Relaxed surfaces of Zr2Si2SAs (P4/nmm)

Miller indices refer to the conventional cell with roughly a = 3.6 Å, c = 16.1 Å. A slab's termination, or an adsorbate's site, needn't be the most stable one. Unless it was free, the lattice is the bulk crystal's, which may come from another functional.

A (001) slab (2 As, 2 S, 4 Si and 4 Zr atoms), relaxed in r2SCAN:
12
Lattice="3.5848 0 0 0 3.5848 0 0 0 29.45" pbc="T T F"
S 0.896 0.896 7.432
Zr 2.689 2.689 8.371
Si 2.689 0.896 10.56
Si 0.896 2.689 10.56
Zr 0.896 0.896 12.746
As 2.689 2.689 13.796
As 0.896 0.896 15.654
Zr 2.689 2.689 16.704
Si 2.689 0.896 18.89
Si 0.896 2.689 18.89
Zr 0.896 0.896 21.079
S 2.689 2.689 22.018

A (110) slab (10 As, 10 S, 20 Si and 20 Zr atoms), relaxed in r2SCAN:
60
Lattice="5.0697 0 0 0 16.425 0 0 0 27.6742" pbc="T T F"
Si 2.449 4.325 8.104
Si 4.984 12.1 8.104
As 2.448 6.724 8.198
As 4.983 9.701 8.198
S 4.984 1.056 8.608
S 2.45 15.369 8.608
Zr 4.983 6.032 8.857
Zr 2.449 10.393 8.857
Zr 2.449 1.686 8.965
Zr 4.984 14.739 8.965
Si 1.131 3.96 10.126
Si 3.766 3.96 10.126
Si 1.232 12.465 10.126
Si 3.666 12.465 10.126
As 4.983 7.228 11.154
As 2.448 9.197 11.154
Zr 4.984 1.803 11.315
Zr 2.449 6.199 11.253
Zr 4.983 10.226 11.253
Zr 2.449 14.622 11.315
S 2.45 0.962 11.361
S 4.984 15.463 11.361
Si 1.185 4.056 12.594
Si 3.712 4.056 12.594
Si 1.178 12.369 12.594
Si 3.72 12.369 12.594
S 4.984 0.984 13.837
Zr 2.449 1.864 13.837
Zr 4.983 6.264 13.837
As 2.448 7.23 13.837
As 4.983 9.195 13.837
Zr 2.448 10.161 13.837
Zr 4.984 14.561 13.837
S 2.449 15.441 13.837
Si 1.185 4.056 15.08
Si 3.712 4.056 15.08
Si 1.178 12.369 15.08
Si 3.72 12.369 15.08
S 2.45 0.962 16.313
S 4.984 15.463 16.313
Zr 4.984 1.803 16.36
Zr 2.449 6.199 16.421
Zr 4.983 10.226 16.421
Zr 2.449 14.622 16.36
As 4.983 7.228 16.521
As 2.448 9.197 16.521
Si 1.131 3.96 17.548
Si 3.766 3.96 17.548
Si 1.232 12.465 17.548
Si 3.666 12.465 17.548
Zr 2.449 1.686 18.709
Zr 4.984 14.739 18.709
Zr 4.983 6.032 18.817
Zr 2.449 10.393 18.817
S 4.984 1.056 19.066
S 2.45 15.369 19.066
As 2.448 6.724 19.476
As 4.983 9.701 19.476
Si 2.449 4.325 19.571
Si 4.984 12.1 19.571

A (102) slab (8 As, 8 S, 16 Si and 16 Zr atoms), relaxed in r2SCAN:
48
Lattice="3.5848 0 0 0 17.9216 0 0 0 27.2891" pbc="T T F"
S 0.896 13.971 7.53
As 0.896 5.062 7.593
Si 0.896 0.929 7.945
Si 0.896 10.352 7.875
Zr 0.896 7.701 8.576
Zr 2.689 3.133 8.706
Zr 2.689 12.503 8.771
Zr 0.896 16.253 8.88
Si 2.689 9.694 9.405
Si 2.689 0.418 9.523
As 2.689 5.904 9.589
S 2.689 14.878 10.131
As 0.896 3.359 10.733
S 0.896 12.405 10.777
Si 0.896 8.851 11.094
Si 0.896 17.671 11.301
Zr 0.896 6.097 11.823
Zr 2.689 10.873 12.015
Zr 2.689 1.768 12.095
Zr 0.896 14.966 12.078
Si 2.689 8.107 12.679
Si 2.689 16.997 12.943
As 2.689 4.487 13.121
S 2.689 13.449 13.303
S 0.896 10.921 13.986
As 0.896 1.961 14.169
Si 0.896 7.374 14.346
Si 0.896 16.264 14.61
Zr 0.896 4.68 15.194
Zr 2.689 9.404 15.211
Zr 0.896 13.497 15.275
Zr 2.689 0.352 15.466
Si 2.689 6.699 15.988
Si 2.689 15.52 16.195
S 2.689 11.965 16.512
As 2.689 3.09 16.556
S 0.896 9.492 17.159
As 0.896 0.545 17.7
Si 0.896 6.03 17.766
Si 0.896 14.676 17.884
Zr 2.689 8.118 18.409
Zr 0.896 11.868 18.518
Zr 0.896 3.316 18.583
Zr 2.689 16.669 18.713
Si 2.689 5.52 19.345
Si 2.689 14.019 19.414
As 2.689 1.387 19.696
S 2.689 10.399 19.759

A (111) slab (10 As, 10 S, 20 Si and 20 Zr atoms), relaxed in r2SCAN with the first 22 atoms held:
60
Lattice="5.0697 0 0 2.5348 16.6194 0 0 0 27.5259" pbc="T T F"
Zr 2.535 13.442 11.594
S 5.07 14.29 11.725
S 2.535 16.242 12.026
Zr 2.535 0.471 12.157
Si 3.802 11.069 12.51
Si 6.337 11.069 12.51
Zr 5.07 4.814 12.827
As 2.535 5.834 12.985
As 5.07 7.692 13.272
Zr 2.535 8.712 13.429
Si 1.267 2.457 13.746
Si 3.802 2.457 13.746
Zr 5.07 13.056 14.099
S 2.535 13.904 14.23
S 5.07 15.856 14.531
Zr 5.07 0.084 14.662
Si 3.802 10.683 15.016
Si 6.337 10.683 15.016
Zr 2.535 4.428 15.333
As 5.07 5.447 15.49
As 2.535 7.306 15.777
Zr 5.07 8.326 15.934
As 5.072 9.065 7.55
As 2.535 6.454 7.66
Zr 5.07 5.574 8.012
Si 5.068 11.358 8.111
Zr 2.538 9.233 8.459
Si 1.253 3.138 8.754
Si 3.817 3.138 8.754
S 2.535 14.583 9.062
Zr 5.069 13.881 9.278
S 5.07 16.587 9.457
Zr 5.07 0.793 9.72
Si 3.712 11.461 10.085
Si 6.426 11.461 10.084
Zr 2.535 5.23 10.285
As 5.07 6.241 10.489
As 2.534 8.115 10.759
Zr 5.069 9.119 10.877
Si 1.264 2.835 11.213
Si 3.806 2.835 11.213
Si 1.258 2.073 16.289
Si 3.811 2.073 16.289
Zr 2.535 12.698 16.608
S 5.07 13.549 16.678
S 2.535 15.43 16.942
Zr 5.07 16.309 17.109
Si 3.724 10.343 17.439
Si 6.415 10.343 17.439
Zr 5.07 4.057 17.795
As 2.535 4.995 18.19
Zr 2.536 7.825 18.342
Si 1.27 1.646 18.753
Si 3.8 1.646 18.753
Zr 5.07 12.442 18.919
As 5.071 7.375 19.196
Si 5.069 9.731 19.345
S 2.535 13.034 19.344
Zr 2.535 15.879 19.345
S 5.07 15.149 19.631

A (112) slab (10 As, 10 S, 20 Si and 20 Zr atoms), relaxed in r2SCAN:
60
Lattice="5.0697 0 0 0 17.1896 0 0 0 27.143" pbc="T T F"
As 2.449 9.087 7.415
S 4.983 0.14 7.75
Si 2.449 11.415 7.957
Si 2.447 3.381 8.108
Zr 2.448 0.742 8.229
Zr 4.984 9.574 8.242
As 2.448 5.612 8.812
Zr 4.983 4.847 9.443
Zr 2.449 13.57 9.613
S 4.983 14.29 9.555
Si 1.144 2.392 10.01
Si 3.752 2.393 10.01
As 4.984 7.702 10.038
Si 1.151 11.125 10.075
Si 3.746 11.125 10.075
S 2.448 16.243 10.141
Zr 4.983 17.1 10.41
Zr 2.448 8.685 10.484
Zr 2.448 4.103 11.809
Zr 4.983 12.849 11.861
As 4.983 5.04 12.038
S 2.448 13.628 12.143
Si 1.181 1.641 12.369
Si 3.716 1.641 12.369
Si 1.192 10.319 12.421
Si 3.704 10.319 12.421
As 2.448 6.914 12.578
S 4.983 15.526 12.606
Zr 4.983 7.854 12.897
Zr 2.448 16.369 12.868
Zr 4.983 3.355 14.246
Zr 2.448 12.029 14.275
S 4.983 12.872 14.537
As 2.448 4.295 14.565
Si 1.192 0.89 14.722
Si 3.704 0.89 14.722
Si 1.181 9.568 14.774
Si 3.716 9.568 14.774
S 2.448 14.77 15
As 4.983 6.169 15.105
Zr 2.448 7.106 15.334
Zr 4.983 15.55 15.282
Zr 2.448 2.524 16.659
Zr 4.983 11.299 16.733
S 2.448 12.155 17.002
Si 1.151 0.083 17.068
Si 3.746 0.083 17.068
As 4.984 3.507 17.105
Si 1.144 8.816 17.133
Si 3.752 8.816 17.133
Zr 2.449 14.828 17.53
S 4.983 14.109 17.588
Zr 4.983 6.361 17.7
As 2.448 5.597 18.331
Zr 4.984 1.635 18.901
Zr 2.448 10.467 18.914
Si 2.447 7.828 19.035
Si 2.449 16.983 19.186
S 4.983 11.069 19.393
As 2.449 2.122 19.728

A (111) slab (10 As, 10 S, 20 Si and 20 Zr atoms), relaxed in r2SCAN with the first 24 atoms held:
60
Lattice="5.0697 0 0 2.5348 16.6194 0 0 0 27.2088" pbc="T T F"
Zr 2.535 13.442 11.277
S 5.07 14.29 11.408
S 2.535 16.242 11.709
Zr 2.535 0.471 11.84
Si 3.802 11.069 12.193
Si 6.337 11.069 12.193
Zr 5.07 4.814 12.51
As 2.535 5.834 12.668
As 5.07 7.692 12.955
Zr 2.535 8.712 13.112
Si 1.267 2.457 13.429
Si 3.802 2.457 13.429
Zr 5.07 13.056 13.782
S 2.535 13.904 13.913
S 5.07 15.856 14.214
Zr 5.07 0.084 14.345
Si 3.802 10.683 14.698
Si 6.337 10.683 14.698
Zr 2.535 4.428 15.016
As 5.07 5.447 15.173
As 2.535 7.306 15.46
Zr 5.07 8.326 15.617
Si 1.267 2.071 15.934
Si 3.802 2.071 15.934
As 2.535 6.203 7.176
As 5.07 8.938 7.609
Zr 5.07 6.033 7.721
Zr 2.535 9.021 8.18
Si 1.269 3.256 8.434
Si 3.801 3.256 8.434
S 2.535 14.606 8.752
Zr 5.07 13.902 9.011
S 2.535 0.027 9.136
Zr 5.07 0.859 9.39
Si 3.794 11.444 9.609
Si 6.345 11.444 9.609
Zr 2.535 5.238 9.979
As 5.07 6.188 10.246
As 2.535 8.111 10.533
Zr 5.07 9.099 10.582
Si 1.258 2.864 10.891
Si 3.812 2.864 10.891
Zr 2.535 12.681 16.289
S 5.07 13.516 16.407
S 2.535 15.431 16.618
Zr 5.07 16.298 16.793
Si 3.806 10.304 17.166
Si 6.334 10.304 17.166
Zr 5.07 4.062 17.484
As 2.535 5.091 17.858
Zr 2.535 7.945 18.042
Si 1.266 1.663 18.397
Si 3.803 1.663 18.397
Zr 5.07 12.313 18.711
S 2.535 13.12 18.965
Zr 2.535 15.882 19.03
S 5.07 15.162 19.32
As 5.07 7.838 19.434
Si 3.775 9.978 19.58
Si 6.364 9.978 19.58

A (112) slab (10 As, 10 S, 20 Si and 20 Zr atoms), relaxed in r2SCAN:
60
Lattice="5.0697 0 0 0 17.1896 0 0 0 25.8516" pbc="T T F"
As 2.535 4.647 7.103
S 0 14.402 7.693
Zr 0 5.026 7.802
Zr 2.535 13.658 7.861
As 0 7.771 7.988
Si 1.257 11.192 8.065
Si 3.813 11.192 8.065
Si 1.306 2.366 8.18
Si 3.763 2.366 8.18
S 2.535 16.326 8.378
Zr 2.535 8.639 8.557
Zr 0 17.082 8.739
Zr 2.535 4.072 10.03
Zr 0 12.875 10.006
S 2.535 13.688 10.327
As 0 4.995 10.373
Si 1.278 10.371 10.394
Si 3.792 10.371 10.394
Si 1.259 1.657 10.591
Si 3.811 1.657 10.591
As 2.535 6.938 10.622
S 0 15.553 10.829
Zr 0 7.87 10.906
Zr 2.535 16.364 11.088
Zr 2.535 12.046 12.369
Zr 0 3.33 12.488
S 0 12.892 12.624
As 2.535 4.235 12.767
Si 1.257 9.584 12.835
Si 3.813 9.584 12.835
Si 1.278 0.877 13.017
Si 3.792 0.877 13.017
As 0 6.226 13.085
S 2.535 14.759 13.228
Zr 2.535 7.131 13.363
Zr 0 15.605 13.482
Zr 0 11.287 14.764
Zr 2.535 2.591 14.945
S 2.535 12.098 15.023
As 0 3.523 15.23
Si 1.276 8.804 15.261
Si 3.794 8.804 15.261
Si 1.257 0.09 15.458
Si 3.813 0.09 15.458
As 2.535 5.466 15.478
S 0 13.962 15.525
Zr 0 6.389 15.822
Zr 2.535 14.776 15.845
Zr 2.535 10.569 17.113
Zr 0 1.823 17.295
S 0 11.325 17.474
Si 1.229 8.096 17.672
Si 3.841 8.096 17.672
Si 1.278 16.459 17.787
Si 3.792 16.459 17.787
As 2.535 2.69 17.864
Zr 2.535 5.435 18.05
Zr 0 13.992 17.991
S 2.535 13.248 18.158
As 0 5.814 18.748

A (113) slab (10 As, 10 S, 20 Si and 20 Zr atoms), relaxed in r2SCAN:
60
Lattice="5.0697 0 0 2.5348 18.0999 0 0 0 25.7518" pbc="T T F"
As 2.535 6.673 7.191
Si 3.773 9.283 7.724
Si 6.366 9.283 7.724
Zr 5.07 11.726 7.823
S 2.535 12.458 7.766
Zr 5.07 6.807 7.92
As 2.535 1.819 8.225
S 5.07 14.272 8.719
Zr 5.07 1.918 8.899
Si 3.849 17.455 8.977
Si 6.29 17.455 8.977
Zr 2.535 14.963 9.19
As 5.07 4.655 9.474
Zr 2.535 10.639 9.874
Zr 2.535 5.634 10.034
Si 1.257 8.147 9.967
Si 3.813 8.147 9.967
S 5.07 11.417 10.276
S 2.535 13.17 11.039
Zr 2.535 0.81 11.075
Si 3.784 16.456 11.27
Si 6.355 16.456 11.27
Zr 5.07 13.943 11.407
As 5.07 1.631 11.459
As 2.535 3.597 11.932
Zr 5.07 9.515 12.095
Si 1.273 6.988 12.2
Si 3.797 6.988 12.2
Zr 5.07 4.478 12.328
S 2.535 10.298 12.459
S 5.07 12.057 13.293
Zr 2.535 17.877 13.423
Si 3.808 15.367 13.552
Si 6.332 15.367 13.552
Zr 2.535 12.84 13.657
As 2.535 0.658 13.82
As 5.07 2.624 14.293
Zr 2.535 8.412 14.345
Si 1.25 5.899 14.482
Si 3.82 5.899 14.482
Zr 2.535 3.445 14.677
S 5.07 9.185 14.713
S 2.535 10.938 15.475
Zr 5.07 16.721 15.718
Si 3.792 14.208 15.784
Si 6.348 14.208 15.784
Zr 5.07 11.716 15.878
As 2.535 17.7 16.278
Zr 5.07 7.392 16.562
Si 1.314 4.9 16.775
Si 3.755 4.9 16.775
Zr 5.07 2.337 16.852
S 2.535 8.083 17.033
As 2.535 2.436 17.527
Zr 2.535 15.548 17.832
Zr 2.535 10.629 17.929
S 5.07 9.897 17.985
Si 3.831 13.072 18.028
Si 6.308 13.072 18.028
As 5.07 15.682 18.561

A (213) slab (14 As, 14 S, 28 Si and 28 Zr atoms), relaxed in r2SCAN:
84
Lattice="8.0159 0 0 -1.6032 17.1146 0 0 0 25.739" pbc="T T F"
Si 4.725 6.258 7.416
As 1.046 10.315 7.526
S 6.072 2.595 7.566
Zr 2.803 8.102 7.735
As 5.28 8.739 7.844
Zr 0.285 3.52 8.412
Si 6.849 5.894 8.355
Si 5.824 14.774 8.384
Zr 6.169 0.136 8.645
S 0.489 0.872 8.94
Si 1.2 6.192 8.902
Zr 1.993 12.634 8.91
S 2.78 3.078 8.997
As 4.635 12.583 9.042
Si 0.294 14.855 9.043
Zr -0.392 8.541 9.204
Zr 5.178 4.096 9.644
Si 3.611 6.416 9.748
As 2.068 9.832 9.672
Si 2.779 15.253 9.712
Zr 2.747 0.385 10.053
S 5.178 1.444 10.522
Zr 6.763 13.059 10.534
Si 6.01 6.654 10.558
Si 5.198 15.438 10.64
Zr 4.446 8.968 10.659
S 7.583 3.498 10.753
As 6.78 10.224 11.136
Zr 2.015 4.566 11.164
Si 0.41 6.908 11.296
As 1.244 12.312 11.384
Si -0.392 15.581 11.362
Zr 7.626 0.831 11.541
Zr 3.634 13.514 11.921
S 2.004 1.873 12.039
Si 2.794 7.152 12.054
Si 2.006 15.82 12.101
S 4.409 3.972 12.157
Zr 1.161 9.487 12.244
Zr 6.801 5.052 12.716
As 3.607 10.669 12.651
Si 5.228 7.367 12.823
Si 4.391 16.055 12.916
Zr 4.421 1.256 13.023
As 6.012 12.753 13.088
Zr 0.443 13.935 13.495
S 6.813 2.335 13.582
Si -0.403 7.602 13.638
S 1.202 4.434 13.7
Si -1.191 16.27 13.685
Zr 5.985 9.908 13.818
Zr 3.597 5.477 14.198
Si 1.996 7.841 14.377
As 0.359 11.11 14.355
Si 1.193 16.514 14.443
Zr 1.192 1.741 14.575
As 2.839 13.198 14.603
S 3.64 2.809 14.986
Si 4.421 7.984 15.099
Zr 5.173 14.454 15.08
S 6.044 4.863 15.217
Zr 2.856 10.363 15.205
Si 3.609 16.768 15.181
Zr 0.46 5.922 15.686
Si 6.84 8.169 16.027
Si 6.008 17.005 15.991
Zr 6.045 2.212 16.095
As -0.465 13.59 16.067
Zr 1.995 14.881 16.535
S 0.427 3.229 16.742
Si 1.309 8.567 16.696
As 4.984 10.839 16.697
Si 2.006 0.115 16.837
S 2.717 5.436 16.799
Zr -0.39 10.788 16.829
Zr 5.053 6.171 17.094
Zr 2.921 2.788 17.327
Si 4.373 0.413 17.384
Si 3.795 8.648 17.355
As 4.339 14.683 17.895
Zr -1.2 15.32 18.004
S 5.15 3.712 18.173
As 0.557 13.107 18.213
Si 6.497 0.049 18.323

A (213) slab (14 As, 14 S, 28 Si and 28 Zr atoms), relaxed in r2SCAN with the first 30 atoms held:
84
Lattice="8.0159 0 0 -1.6032 17.1146 0 0 0 25.6784" pbc="T T F"
Zr 5.21 4.136 11.228
As 2.004 9.795 11.242
Si 2.806 15.142 11.346
Si 3.607 6.478 11.377
Zr 2.806 0.369 11.496
As 4.409 11.825 11.482
S 5.21 1.418 12.024
Zr -1.202 13.04 11.962
Si 6.012 6.704 12.147
Si 5.21 15.367 12.116
S 7.615 3.538 12.238
Zr 4.409 9.03 12.301
Zr 2.004 4.587 12.767
As 6.813 10.245 12.78
Si 0.401 6.929 12.916
Si -0.401 15.592 12.885
Zr 7.615 0.819 13.034
As 1.202 12.275 13.021
Zr 3.607 13.491 13.5
S 2.004 1.868 13.563
Si 2.806 7.154 13.685
Si 2.004 15.817 13.654
S 4.409 3.989 13.777
Zr 1.202 9.48 13.839
Zr 6.813 5.037 14.305
As 3.607 10.696 14.319
Si 4.409 16.043 14.424
Si 5.21 7.379 14.455
Zr 4.409 1.27 14.573
As 6.012 12.726 14.56
Si -0.105 5.807 7.496
S 1.264 2.176 7.613
As 4.25 9.863 7.601
Si -1.234 14.17 7.606
Zr 6.016 7.67 7.813
As 0.482 8.286 7.933
Zr 3.48 3.082 8.445
Si 2.031 5.481 8.433
Si 1.127 14.344 8.465
Zr -0.301 16.677 8.58
S 3.679 0.447 8.923
Zr 5.249 12.225 8.895
S 5.979 2.659 9.041
Si 4.404 5.768 8.981
As -0.115 12.086 8.969
Si 3.538 14.434 9.035
Zr 2.821 8.118 9.29
Zr 0.371 3.65 9.694
As 5.305 9.429 9.741
Si 6.817 5.981 9.828
Si 6.001 14.804 9.786
Zr 4.345 17.073 10.029
S 0.37 0.992 10.5
Zr 1.996 12.617 10.527
Si 1.199 6.216 10.637
Si 0.37 14.972 10.653
S 2.776 3.054 10.791
Zr -0.355 8.527 10.755
S 6.863 2.318 15.047
Zr 0.309 14.021 15.059
Si -0.378 7.549 15.183
Si -1.197 16.317 15.153
S 1.25 4.407 15.27
Zr 6.054 9.907 15.3
Zr 3.675 5.47 15.758
Si 1.216 16.526 15.907
Zr 1.279 1.753 16.095
Si 2.042 7.724 16.078
As 2.637 13.151 16.083
Zr 5.159 14.379 16.493
S 3.662 2.732 16.769
Si 4.512 8.118 16.765
As 0.178 10.399 16.774
Zr 2.815 10.358 16.812
S 5.931 4.943 16.89
Si 3.68 16.748 16.898
Zr 0.256 5.721 17.154
Zr 6.169 2.26 17.381
Si 7.006 8.199 17.439
Si 6.133 16.883 17.396
Zr 1.95 14.939 17.946
As -0.686 14.715 18.015
S 0.374 3.239 18.197
As 3.652 12.735 18.232
